Relaxed structures from a DFT study of N(CH3)2 adsorbed on Si-terminated CoSi2(111)

They can include metastable forms and reference structures, such as a clean host or a free molecule. Learned potentials proposed many of the starting structures, and made any amorphous part.

A slab (C2Co36H6NSi72), relaxed in rev-vdW-DF2 with the first 54 atoms held:
117
Lattice="11.3475 0 0 -5.6737 9.8272 0 0 0 27.5" pbc="T T F"
Si 0 2.184 6
Si 3.783 2.184 6
Si 7.565 2.184 6
Si -1.891 5.46 6
Si 1.891 5.46 6
Si 5.674 5.46 6
Si -3.782 8.735 6
Si 0 8.735 6
Si 3.783 8.735 6
Co 1.891 1.092 6.772
Co 5.674 1.092 6.772
Co 9.456 1.092 6.772
Co 0 4.368 6.772
Co 3.783 4.368 6.772
Co 7.565 4.368 6.772
Co -1.891 7.643 6.772
Co 1.891 7.643 6.772
Co 5.674 7.643 6.772
Si 0 0 7.544
Si 3.783 0 7.544
Si 7.565 0 7.544
Si -1.891 3.276 7.544
Si 1.891 3.276 7.544
Si 5.674 3.276 7.544
Si -3.783 6.552 7.544
Si 0 6.552 7.544
Si 3.783 6.552 7.544
Si 1.891 1.092 9.088
Si 5.674 1.092 9.088
Si 9.456 1.092 9.088
Si 0 4.368 9.088
Si 3.783 4.368 9.088
Si 7.565 4.368 9.088
Si -1.891 7.643 9.088
Si 1.891 7.643 9.088
Si 5.674 7.643 9.088
Co 0 0 9.861
Co 3.783 0 9.861
Co 7.565 0 9.861
Co -1.891 3.276 9.861
Co 1.891 3.276 9.861
Co 5.674 3.276 9.861
Co -3.783 6.552 9.861
Co 0 6.552 9.861
Co 3.783 6.552 9.861
Si 0 2.184 10.633
Si 3.783 2.184 10.633
Si 7.565 2.184 10.633
Si -1.891 5.46 10.633
Si 1.891 5.46 10.633
Si 5.674 5.46 10.633
Si -3.782 8.735 10.633
Si 0 8.735 10.633
Si 3.783 8.735 10.633
Si 0.03 0.004 12.196
Si -1.855 3.261 12.194
Si 1.918 3.26 12.184
Si 5.704 3.261 12.186
Si -3.735 6.524 12.194
Si 0.031 6.528 12.194
Si 3.794 6.524 12.195
Si -1.863 9.808 12.186
Si 1.921 9.81 12.188
Co 3.811 2.168 12.922
Co 7.593 2.17 12.928
Co 5.703 5.446 12.923
Co -3.755 8.717 12.923
Co 0.026 8.718 12.928
Co 3.809 8.72 12.931
Co 0.029 2.196 12.974
Co -1.842 5.431 12.966
Co 1.895 5.428 12.974
Si 1.917 1.082 13.698
Si 5.7 1.077 13.694
Si 9.479 1.083 13.703
Si 3.804 4.35 13.698
Si 7.589 4.354 13.704
Si -1.867 7.63 13.704
Si 1.911 7.628 13.703
Si 5.697 7.63 13.69
Si 0.021 4.356 13.826
Si 3.843 2.149 15.217
Si 7.574 2.171 15.236
Si 5.688 5.441 15.231
Si -3.759 8.732 15.231
Si 0.016 8.734 15.236
Si 3.795 8.729 15.244
Si 0.036 2.202 15.294
Si -1.843 5.432 15.287
Si 1.894 5.419 15.294
Co 1.921 1.094 15.993
Co 5.705 1.074 16.003
Co 9.48 1.088 16
Co 3.796 4.341 15.993
Co 7.573 4.37 16.005
Co -1.889 7.636 16.005
Co 1.907 7.625 16
Co 5.697 7.63 15.989
Co 0.015 4.359 16.28
Si 3.819 6.545 16.636
Si -5.649 9.799 16.636
Si 9.377 3.247 16.677
Si 5.685 3.267 16.685
Si -0.014 6.635 16.678
Si 7.563 6.553 16.682
Si -1.878 9.822 16.685
Si 1.912 9.815 16.696
Si 2.019 3.202 16.771
N 0.965 3.811 18.12
H -0.075 1.972 18.399
H 2.037 5.63 18.399
C 0.28 2.829 18.982
C 1.473 4.894 18.982
H -0.581 3.311 19.472
H 0.625 5.4 19.472
H 0.976 2.462 19.756
H 2.138 4.475 19.756

A slab (C2Co36H6NSi72), relaxed in rev-vdW-DF2 with the first 54 atoms held:
117
Lattice="11.3475 0 0 -5.6737 9.8272 0 0 0 27.5" pbc="T T F"
Si 0 2.184 6
Si 3.783 2.184 6
Si 7.565 2.184 6
Si -1.891 5.46 6
Si 1.891 5.46 6
Si 5.674 5.46 6
Si -3.782 8.735 6
Si 0 8.735 6
Si 3.783 8.735 6
Co 1.891 1.092 6.772
Co 5.674 1.092 6.772
Co 9.456 1.092 6.772
Co 0 4.368 6.772
Co 3.783 4.368 6.772
Co 7.565 4.368 6.772
Co -1.891 7.643 6.772
Co 1.891 7.643 6.772
Co 5.674 7.643 6.772
Si 0 0 7.544
Si 3.783 0 7.544
Si 7.565 0 7.544
Si -1.891 3.276 7.544
Si 1.891 3.276 7.544
Si 5.674 3.276 7.544
Si -3.783 6.552 7.544
Si 0 6.552 7.544
Si 3.783 6.552 7.544
Si 1.891 1.092 9.088
Si 5.674 1.092 9.088
Si 9.456 1.092 9.088
Si 0 4.368 9.088
Si 3.783 4.368 9.088
Si 7.565 4.368 9.088
Si -1.891 7.643 9.088
Si 1.891 7.643 9.088
Si 5.674 7.643 9.088
Co 0 0 9.861
Co 3.783 0 9.861
Co 7.565 0 9.861
Co -1.891 3.276 9.861
Co 1.891 3.276 9.861
Co 5.674 3.276 9.861
Co -3.783 6.552 9.861
Co 0 6.552 9.861
Co 3.783 6.552 9.861
Si 0 2.184 10.633
Si 3.783 2.184 10.633
Si 7.565 2.184 10.633
Si -1.891 5.46 10.633
Si 1.891 5.46 10.633
Si 5.674 5.46 10.633
Si -3.782 8.735 10.633
Si 0 8.735 10.633
Si 3.783 8.735 10.633
Si 7.598 0.005 12.195
Si -1.865 3.261 12.193
Si 1.923 3.26 12.186
Si 5.707 3.263 12.186
Si -3.756 6.528 12.194
Si 0.012 6.524 12.194
Si 3.83 6.527 12.196
Si -5.641 9.811 12.187
Si -1.86 9.809 12.187
Co 0.029 2.17 12.927
Co 3.81 2.167 12.925
Co 1.918 5.445 12.922
Co -3.753 8.719 12.929
Co 0.03 8.717 12.922
Co 3.814 8.722 12.93
Co 7.591 2.198 12.972
Co -1.888 5.431 12.965
Co 5.721 5.431 12.974
Si 1.91 1.077 13.695
Si 5.695 1.081 13.696
Si 9.479 1.084 13.703
Si 0.021 4.355 13.705
Si 3.806 4.351 13.697
Si -1.868 7.63 13.704
Si 1.914 7.631 13.688
Si 5.7 7.629 13.706
Si 7.587 4.357 13.824
Si 3.763 2.15 15.22
Si 0.034 2.172 15.235
Si 1.92 5.441 15.231
Si -3.754 8.735 15.238
Si 0.021 8.733 15.229
Si 3.815 8.729 15.242
Si 7.57 2.201 15.293
Si -1.895 5.434 15.287
Si 5.71 5.421 15.294
Co 1.897 1.074 16.004
Co 5.682 1.094 15.992
Co 9.472 1.088 15.999
Co 3.808 4.34 15.993
Co 0.033 4.369 16.005
Co -1.852 7.637 16.005
Co 1.908 7.63 15.985
Co 5.697 7.626 16.004
Co 7.59 4.362 16.272
Si 3.776 6.545 16.638
Si 1.897 9.799 16.633
Si -1.782 3.249 16.674
Si 1.91 3.266 16.687
Si -3.735 6.636 16.675
Si 0.032 6.552 16.679
Si -5.666 9.816 16.698
Si -1.874 9.823 16.685
Si 5.58 3.201 16.77
N 6.631 3.811 18.12
H 7.678 1.976 18.401
H 5.556 5.629 18.4
C 7.322 2.834 18.981
C 6.125 4.895 18.981
H 8.185 3.319 19.466
H 6.973 5.405 19.467
H 6.632 2.469 19.762
H 5.465 4.476 19.761

A slab (C2Co36H6NSi72), relaxed in rev-vdW-DF2 with the first 54 atoms held:
117
Lattice="11.3475 0 0 -5.6737 9.8272 0 0 0 27.5" pbc="T T F"
Si 0 2.184 6
Si 3.783 2.184 6
Si 7.565 2.184 6
Si -1.891 5.46 6
Si 1.891 5.46 6
Si 5.674 5.46 6
Si -3.782 8.735 6
Si 0 8.735 6
Si 3.783 8.735 6
Co 1.891 1.092 6.772
Co 5.674 1.092 6.772
Co 9.456 1.092 6.772
Co 0 4.368 6.772
Co 3.783 4.368 6.772
Co 7.565 4.368 6.772
Co -1.891 7.643 6.772
Co 1.891 7.643 6.772
Co 5.674 7.643 6.772
Si 0 0 7.544
Si 3.783 0 7.544
Si 7.565 0 7.544
Si -1.891 3.276 7.544
Si 1.891 3.276 7.544
Si 5.674 3.276 7.544
Si -3.783 6.552 7.544
Si 0 6.552 7.544
Si 3.783 6.552 7.544
Si 1.891 1.092 9.088
Si 5.674 1.092 9.088
Si 9.456 1.092 9.088
Si 0 4.368 9.088
Si 3.783 4.368 9.088
Si 7.565 4.368 9.088
Si -1.891 7.643 9.088
Si 1.891 7.643 9.088
Si 5.674 7.643 9.088
Co 0 0 9.861
Co 3.783 0 9.861
Co 7.565 0 9.861
Co -1.891 3.276 9.861
Co 1.891 3.276 9.861
Co 5.674 3.276 9.861
Co -3.783 6.552 9.861
Co 0 6.552 9.861
Co 3.783 6.552 9.861
Si 0 2.184 10.633
Si 3.783 2.184 10.633
Si 7.565 2.184 10.633
Si -1.891 5.46 10.633
Si 1.891 5.46 10.633
Si 5.674 5.46 10.633
Si -3.782 8.735 10.633
Si 0 8.735 10.633
Si 3.783 8.735 10.633
Si 1.902 3.248 12.194
Si -1.865 3.252 12.194
Si 5.721 3.251 12.196
Si -3.751 6.535 12.187
Si 0.031 6.533 12.187
Si 3.814 6.556 12.195
Si -5.648 9.812 12.193
Si -1.861 9.811 12.186
Si 1.924 9.814 12.186
Co 3.808 2.169 12.922
Co -1.863 5.443 12.929
Co 1.92 5.442 12.922
Co 5.704 5.446 12.93
Co -3.754 8.722 12.927
Co 0.028 8.718 12.925
Co 0.002 2.155 12.965
Co 7.611 2.155 12.974
Co 3.808 8.749 12.972
Si 1.911 1.079 13.705
Si 5.696 1.075 13.697
Si 0.022 4.354 13.704
Si 3.805 4.355 13.687
Si 7.591 4.353 13.706
Si -1.873 7.628 13.695
Si 1.912 7.633 13.696
Si 5.696 7.635 13.703
Si 9.478 1.081 13.825
Si 3.809 2.165 15.23
Si -1.864 5.459 15.238
Si 1.911 5.457 15.229
Si 5.705 5.453 15.242
Si -3.75 8.723 15.235
Si -0.021 8.701 15.22
Si 7.6 2.145 15.294
Si -0.005 2.158 15.288
Si 3.786 8.752 15.293
Co 1.923 1.094 16.005
Co 5.697 1.065 15.993
Co 0.038 4.362 16.005
Co 3.798 4.355 15.985
Co 7.588 4.35 16.004
Co -1.886 7.625 16.004
Co 1.898 7.645 15.991
Co 5.688 7.639 15.998
Co 9.479 1.086 16.274
Si 5.666 3.27 16.637
Si 3.788 6.524 16.632
Si 1.922 3.277 16.679
Si -1.845 3.36 16.676
Si -3.776 6.54 16.698
Si 0.016 6.547 16.685
Si -5.566 9.8 16.674
Si -1.874 9.817 16.687
Si 1.795 9.753 16.769
N 8.517 0.534 18.119
H 7.449 2.357 18.4
H 3.888 8.525 18.401
C 8.01 1.617 18.981
C 3.532 9.383 18.981
H 10.066 0.039 19.471
H 8.858 2.119 19.476
H 7.342 1.198 19.753
H 2.838 9.015 19.758
